Relaxed structures: Pnma YCuS2(101) on P4/nmm LaOF(101)

1 cell of YCuS2(101) on 2 of LaOF(101), with [010] along [010]; the film is strained by +3.3% and −4.2% in the plane and +0.7% along its normal. The learned potential PET-MAD placed the film on the substrate, for up to three pairs of terminations. DFT then relaxed up to 6 Å on each side of the interface, with the rest of the substrate held and the rest of the film rigid, and the same atoms of each slab alone.

The interface (16 Cu, 24 F, 24 La, 24 O, 32 S and 16 Y atoms), relaxed in r2SCAN+rVV10:
136
Lattice="4.0587 0 0 0 14.1534 0 0 0 56" pbc="T T F"
O 2.03 1.323 7.084
F 0.004 4.91 7.1
O 2.03 8.399 7.084
F 0.004 11.986 7.1
La 0.003 0.354 7.766
La 0.003 7.431 7.766
La 2.028 3.521 7.973
La 2.028 10.597 7.973
O 0.001 2.499 8.724
O 0.001 9.575 8.724
F 2.031 6.055 8.755
F 2.031 13.132 8.755
F 0.003 0.146 10.327
O 2.029 3.666 10.342
F 0.003 7.223 10.327
O 2.029 10.742 10.342
La 0 2.652 11.077
La 0 9.729 11.077
La 2.026 5.861 11.296
La 2.026 12.938 11.296
F 2.029 1.304 12.024
O 0 4.842 12.024
F 2.029 8.381 12.024
O 0 11.919 12.024
F 0 2.468 13.687
O 2.029 6.006 13.687
F 0 9.544 13.687
O 2.029 13.083 13.687
La 0 4.979 14.406
La 0 12.055 14.406
La 2.029 1.121 14.629
La 2.029 8.198 14.629
O 0 0.093 15.349
F 2.029 3.632 15.349
O 0 7.17 15.349
F 2.029 10.708 15.349
O 2.029 1.257 17.011
F 0 4.796 17.011
O 2.029 8.334 17.011
F 0 11.872 17.011
La 0 0.23 17.731
La 0 7.306 17.731
La 2.029 3.449 17.954
La 2.029 10.525 17.954
O 0 2.421 18.674
F 2.029 5.96 18.674
O 0 9.498 18.674
F 2.029 13.036 18.674
F 0 0.047 20.336
O 2.029 3.585 20.336
F 0 7.123 20.336
O 2.029 10.662 20.336
La 4.056 2.541 21.039
La 0.006 9.642 21.094
La 2.049 5.798 21.216
La 1.997 12.838 21.324
O 0.022 4.778 21.892
F 2.012 1.105 21.994
F 2.069 8.401 22.105
O 4.016 11.827 22.09
F 4.029 2.116 23.459
O 2.093 6.079 23.568
O 1.945 12.922 23.805
F 0.131 9.505 23.866
F 2.067 3.487 24.117
La 0.04 4.865 24.199
La 3.966 12.023 24.517
La 1.927 1.134 24.574
La 2.13 7.994 24.745
O 3.915 0.139 25.308
O 0.128 6.973 25.403
F 2.544 10.209 26.088
S 0.436 3.436 26.741
Cu 0.431 5.839 27.092
Cu 3.546 0.133 27.177
S 0.604 12.309 27.603
S 2.446 6.365 28.096
Y 2.608 10.644 28.302
Y 2.465 3.651 28.459
S 2.605 1.002 28.943
S 0.57 9.221 29.278
Y 0.436 6.682 30.022
Y 0.567 13.702 29.986
S 0.459 3.962 30.397
S 2.596 11.963 30.795
Cu 0.559 10.663 31.077
Cu 2.508 4.596 31.576
S 2.47 6.876 31.72
S 0.521 0.754 32.395
Cu 0.522 3.029 32.505
Cu 2.55 11.083 32.978
S 0.521 9.794 33.248
S 2.55 3.68 33.707
Y 2.551 0.985 34.107
Y 2.553 8.066 34.076
S 2.547 12.564 34.708
S 0.524 6.677 35.054
Y 0.519 4.101 35.649
Y 0.518 11.175 35.686
S 0.52 1.407 36.052
S 2.55 9.446 36.514
Cu 0.522 8.163 36.781
Cu 2.549 2.066 37.257
S 2.549 4.342 37.359
S 0.521 12.392 38.085
Cu 0.522 0.513 38.196
Cu 2.55 8.568 38.668
S 0.521 7.279 38.938
S 2.55 1.165 39.397
Y 2.553 5.55 39.766
Y 2.551 12.623 39.797
S 2.547 10.048 40.398
S 0.524 4.161 40.745
Y 0.519 1.585 41.339
Y 0.518 8.659 41.376
S 0.52 13.044 41.742
S 2.55 6.931 42.204
Cu 0.522 5.647 42.471
Cu 2.549 13.704 42.947
S 2.549 1.826 43.049
S 0.519 9.858 43.743
Cu 0.525 12.153 43.936
Cu 2.559 6.023 44.327
S 0.525 4.659 44.579
S 2.551 12.801 45.113
Y 2.548 10.125 45.444
Y 2.557 2.869 45.473
S 2.552 7.481 46.085
S 0.529 1.524 46.49
Y 0.522 6.014 46.832
Y 0.518 13.095 47.279
S 0.519 10.319 47.412
Cu 0.523 3.274 47.855
S 2.554 4.388 47.936
Cu 2.552 11.12 48.234
S 2.546 13.232 48.906

The strained slab of Pnma YCuS2(101) alone (16 Cu, 32 S and 16 Y atoms), relaxed in r2SCAN+rVV10:
64
Lattice="4.0587 0 0 0 14.1534 0 0 0 35.84" pbc="T T F"
S 0.543 3.349 6.784
Cu 0.543 5.536 7.426
S 0.544 12.381 7.801
Cu 0.545 1.423 7.969
S 2.572 6.349 8.122
Y 2.573 3.633 8.53
Y 2.574 10.853 8.628
S 2.574 0.994 9.005
S 0.544 9.255 9.401
Y 0.541 6.707 10.142
Y 0.545 13.695 10.151
S 0.541 3.985 10.541
S 2.573 12.019 11.032
Cu 0.53 10.593 11.242
Cu 2.571 4.612 11.709
S 2.57 6.905 11.841
S 0.537 0.757 12.552
Cu 0.537 3.032 12.663
Cu 2.565 11.087 13.135
S 0.536 9.798 13.405
S 2.565 3.684 13.864
Y 2.568 8.069 14.233
Y 2.566 0.988 14.264
S 2.563 12.567 14.866
S 0.539 6.68 15.211
Y 0.534 4.104 15.806
Y 0.533 11.178 15.843
S 0.535 1.41 16.209
S 2.565 9.45 16.671
Cu 0.537 8.167 16.939
Cu 2.564 2.07 17.414
S 2.564 4.346 17.516
S 0.537 12.395 18.242
Cu 0.537 0.517 18.353
Cu 2.565 8.571 18.825
S 0.536 7.282 19.095
S 2.565 1.168 19.554
Y 2.568 5.554 19.923
Y 2.566 12.626 19.954
S 2.563 10.052 20.556
S 0.539 4.165 20.902
Y 0.534 1.589 21.496
Y 0.533 8.662 21.533
S 0.535 13.048 21.899
S 2.565 6.934 22.362
Cu 0.537 5.651 22.629
Cu 2.564 13.707 23.105
S 2.564 1.83 23.206
S 0.534 9.861 23.9
Cu 0.54 12.157 24.094
Cu 2.574 6.027 24.484
S 0.54 4.663 24.736
S 2.566 12.804 25.27
Y 2.573 2.872 25.631
Y 2.564 10.128 25.602
S 2.567 7.484 26.242
S 0.544 1.528 26.647
Y 0.537 6.018 26.99
Y 0.533 13.098 27.436
S 0.534 10.323 27.569
Cu 0.538 3.278 28.012
S 2.569 4.391 28.093
Cu 2.567 11.123 28.391
S 2.562 13.236 29.064
